Relaxed surfaces of LiHgAsO4 (Cmcm)

Miller indices refer to the conventional cell with roughly a = 5.7 Å, b = 9.1 Å, c = 6.5 Å. A slab's termination, or an adsorbate's site, needn't be the most stable one. Unless it was free, the lattice is the bulk crystal's, which may come from another functional.

A (100) slab (8 As, 8 Hg, 8 Li and 32 O atoms), relaxed in r2SCAN with the first 24 atoms held:
56
Lattice="6.6404 0 0 0 9.0232 0 0 0 25.6163" pbc="T T F"
As 1.66 1.329 11.353
Hg 4.98 1.786 11.353
O 0.36 2.432 11.353
O 2.96 2.432 11.353
Li 0 4.512 11.353
Li 3.32 4.512 11.353
O 3.68 6.591 11.353
O 6.28 6.591 11.353
Hg 1.66 7.237 11.353
As 4.98 7.694 11.353
O 1.66 0.345 12.725
O 4.98 8.679 12.725
O 4.98 4.167 12.891
O 1.66 4.856 12.891
Li 0 0 14.263
Li 3.32 0 14.263
O 3.68 2.08 14.263
O 6.28 2.08 14.263
Hg 1.66 2.726 14.263
As 4.98 3.183 14.263
As 1.66 5.841 14.263
Hg 4.98 6.298 14.263
O 0.36 6.943 14.263
O 2.96 6.943 14.263
O 4.98 4.116 7.126
O 1.66 4.907 7.126
Hg 1.66 2.931 8.121
Hg 4.98 6.092 8.121
O 3.629 1.928 8.298
O 6.331 1.928 8.298
O 0.309 7.095 8.298
O 3.011 7.095 8.298
As 4.98 2.996 8.378
As 1.66 6.027 8.378
Li 0 0 8.909
Li 3.32 0 8.909
O 4.98 3.886 9.823
O 1.66 5.137 9.823
O 1.66 0.333 9.98
O 4.98 8.69 9.98
O 4.98 4.179 15.636
O 1.66 4.844 15.636
O 1.66 0.626 15.793
O 4.98 8.397 15.793
Li 0 4.512 16.707
Li 3.32 4.512 16.707
As 1.66 1.516 17.238
As 4.98 7.507 17.238
O 0.309 2.583 17.319
O 3.011 2.583 17.319
O 3.629 6.44 17.319
O 6.331 6.44 17.319
Hg 4.98 1.58 17.495
Hg 1.66 7.443 17.495
O 1.66 0.396 18.49
O 4.98 8.627 18.49

A (110) slab (6 As, 6 Hg, 6 Li and 24 O atoms), relaxed in r2SCAN with the first 16 atoms held:
42
Lattice="5.369 0 0 0 6.6404 0 0 0 28.8148" pbc="T T F"
Li 3.156 0 11.962
Li 3.156 3.32 11.962
O 1.408 3.68 13.089
O 4.279 4.98 13.067
O 1.408 6.28 13.089
Hg 0.865 1.66 13.439
O 3.7 1.66 13.441
As 0.481 4.98 13.687
As 3.617 1.66 15.128
O 0.398 4.98 15.374
Hg 3.233 4.98 15.376
O 2.69 0.36 15.726
O 5.188 1.66 15.747
O 2.69 2.96 15.726
Li 0.942 0 16.853
Li 0.942 3.32 16.853
Li 5.311 3.273 7.763
O 3.484 5.901 8.009
O 3.435 3.287 8.096
O 0.996 4.666 8.28
Hg 3.086 1.231 8.45
O 0.55 1.671 8.568
As 2.601 4.645 8.744
As 0.473 1.62 10.249
O 2.675 4.743 10.427
Hg 0.036 4.973 10.503
O 4.828 0.338 10.757
O 2.035 1.506 10.864
O 4.958 2.926 10.885
O 4.509 6.246 17.929
O 2.064 4.826 17.95
O 4.64 3.658 18.058
Hg 4.062 1.652 18.312
O 1.423 1.423 18.388
As 3.625 4.94 18.566
As 1.497 1.325 20.071
O 3.548 4.991 20.247
Hg 1.012 4.551 20.365
O 3.102 1.346 20.535
O 0.664 6.607 20.719
O 0.614 2.58 20.806
Li 4.157 6.593 21.051

A (010) slab (6 As, 6 Hg, 6 Li and 24 O atoms), relaxed in r2SCAN with the first 18 atoms held:
42
Lattice="5.8212 0 0 0 6.6404 0 0 0 28.0269" pbc="T T F"
O 2.911 3.68 11.582
O 2.911 6.28 11.582
O 0 0.36 11.934
O 0 2.96 11.934
Hg 2.911 1.66 12.228
As 2.911 4.98 12.684
O 1.538 4.98 13.669
O 4.283 4.98 13.669
Li 0 0 14.013
Li 0 3.32 14.013
O 1.538 1.66 14.358
O 4.283 1.66 14.358
As 2.911 1.66 15.343
Hg 2.911 4.98 15.799
O 0 3.68 16.093
O 0 6.28 16.093
O 2.911 0.36 16.445
O 2.911 2.96 16.445
O 0 3.656 7.139
O 0 6.305 7.139
Hg 0 1.66 7.562
As 0 4.98 8.216
O 1.383 4.98 9.196
O 4.438 4.98 9.196
Li 2.911 3.539 9.639
Li 2.911 6.421 9.639
O 1.387 1.66 9.845
O 4.434 1.66 9.845
As 0 1.66 10.807
Hg 0 4.98 11.313
Hg 0 1.66 16.713
As 0 4.98 17.22
O 1.387 4.98 18.182
O 4.434 4.98 18.182
Li 2.911 0.219 18.388
Li 2.911 3.101 18.388
O 1.383 1.66 18.831
O 4.438 1.66 18.831
As 0 1.66 19.811
Hg 0 4.98 20.465
O 0 0.335 20.888
O 0 2.985 20.888

A (001) slab (8 As, 8 Hg, 8 Li and 32 O atoms), relaxed in r2SCAN with the first 22 atoms held:
56
Lattice="5.369 0 0 -0.9424 9.7832 0 0 0 27.4209" pbc="T T F"
O 4.245 1.106 12.05
As 2.674 1.725 12.05
Hg -0.077 3.414 12.05
O 2.758 3.412 12.05
O 1.09 5.997 12.05
As -0.481 6.617 12.05
O -0.398 8.304 12.05
Hg 2.136 8.306 12.05
O 1.748 1.127 13.35
O 3.961 6.019 13.35
Li 0 0 13.71
Li 2.213 4.892 13.71
O 0.466 3.764 14.07
O 2.679 8.656 14.07
Hg 2.29 1.478 15.371
O 4.825 1.48 15.371
As 4.908 3.166 15.371
O 3.337 3.786 15.371
O 1.669 6.371 15.371
Hg 4.504 6.369 15.371
As 1.752 8.058 15.371
O 0.181 8.677 15.371
O 0.053 4.377 7.47
Li -0.564 9.624 7.571
O 3.753 8.043 7.738
O 1.268 9.224 7.924
O 0.188 1.658 8.139
Hg -0.568 6.219 8.363
Hg 2.614 1.424 8.659
As -0.217 3.211 8.66
As 2.345 8.135 8.703
O 1.659 6.648 8.966
O 3.49 3.253 9.073
O 0.641 3.707 10.037
O 2.874 8.924 10.105
Li 2.289 4.967 10.549
O 4.028 6.075 10.689
O 1.745 1.074 10.798
Li 0.079 0.067 10.929
Li 2.134 4.824 16.492
O 0.468 3.818 16.623
O 2.612 8.6 16.732
Li 4.35 9.707 16.872
O 3.765 5.751 17.316
O 1.572 1.185 17.384
O 4.092 1.638 18.347
O -0.389 8.027 18.455
As 4.295 6.54 18.717
As 2.431 1.681 18.761
Hg 4.968 3.467 18.762
Hg 1.839 8.455 19.058
O 2.025 3.234 19.282
O 0.003 5.45 19.497
O 2.887 6.632 19.682
Li 1.835 5.05 19.85
O 2.161 0.515 19.951
